Relaxed crystal structures

CrTiO4 (Pmn21), relaxed in r2SCAN+U:
{"group": "Pmn2_1", "cell": {"a": 2.946, "b": 9.372, "c": 4.727}, "sites": [["Ti", "2a", 0, 0.8819, 0.02], ["Cr", "2a", 0, 0.3924, 0.4534], ["O", "2a", 0, 0.026, 0.3116], ["O", "2a", 0, 0.7064, 0.7846], ["O", "2a", 0, 0.525, 0.1645], ["O", "2a", 0, 0.2217, 0.6899]]}

CrAs2O7 (P21), relaxed in r2SCAN+U:
{"group": "P2_1", "cell": {"a": 4.864, "b": 8.067, "c": 7.157, "beta": 105.54}, "sites": [["Cr", "2a", 0.2268, 0.25, 0.232], ["As", "2a", 0.7727, 0.4877, 0.3986], ["As", "2a", 0.6138, 0.0724, 0.9967], ["O", "2a", 0.4209, 0.0735, 0.1612], ["O", "2a", 0.8898, 0.2024, 0.0379], ["O", "2a", 0.323, 0.3717, 0.027], ["O", "2a", 0.5621, 0.3251, 0.418], ["O", "2a", 0.0425, 0.4362, 0.3055], ["O", "2a", 0.098, 0.0962, 0.4007], ["O", "2a", 0.5816, 0.6349, 0.2343]]}

CrAs2O7 (P21), relaxed in r2SCANh:
{"group": "P2_1", "cell": {"a": 4.851, "b": 8.04, "c": 7.141, "beta": 105.43}, "sites": [["Cr", "2a", 0.2262, 0.25, 0.2318], ["As", "2a", 0.7716, 0.4878, 0.3978], ["As", "2a", 0.6139, 0.0722, 0.9971], ["O", "2a", 0.4196, 0.0743, 0.1602], ["O", "2a", 0.8892, 0.2019, 0.0402], ["O", "2a", 0.3208, 0.3721, 0.027], ["O", "2a", 0.5608, 0.3254, 0.4158], ["O", "2a", 0.0423, 0.4351, 0.3066], ["O", "2a", 0.1021, 0.0964, 0.4019], ["O", "2a", 0.5815, 0.6337, 0.2328]]}

CrAs2O7 (P21/c), relaxed in r2SCAN+U:
{"group": "P2_1/c", "cell": {"a": 7.51, "b": 8.131, "c": 9.318, "beta": 110.29}, "sites": [["Cr", "4e", 0.2651, 0.0136, 0.2475], ["As", "4e", 0.0674, 0.2577, 0.4376], ["As", "4e", 0.6687, 0.2004, 0.4432], ["O", "4e", 0.8796, 0.1254, 0.4277], ["O", "4e", 0.2339, 0.1378, 0.4143], ["O", "4e", 0.5106, 0.0913, 0.3029], ["O", "4e", 0.1534, 0.1882, 0.124], ["O", "4e", 0.013, 0.9133, 0.1853], ["O", "4e", 0.3245, 0.9025, 0.0845], ["O", "4e", 0.3419, 0.8299, 0.3816]]}

CrAs2O7 (C2/c), relaxed in r2SCAN+U:
{"group": "C2/c", "cell": {"a": 16.311, "b": 4.527, "c": 5.032, "beta": 92.42}, "sites": [["Cr", "4c", 0.25, 0.25, 0], ["As", "8f", 0.4035, 0.2612, 0.7059], ["O", "8f", 0.2921, 0.5886, 0.1909], ["O", "8f", 0.359, 0.9331, 0.498], ["O", "8f", 0.4274, 0.5789, 0.9002], ["O", "4e", 0, 0.4106, 0.25]]}
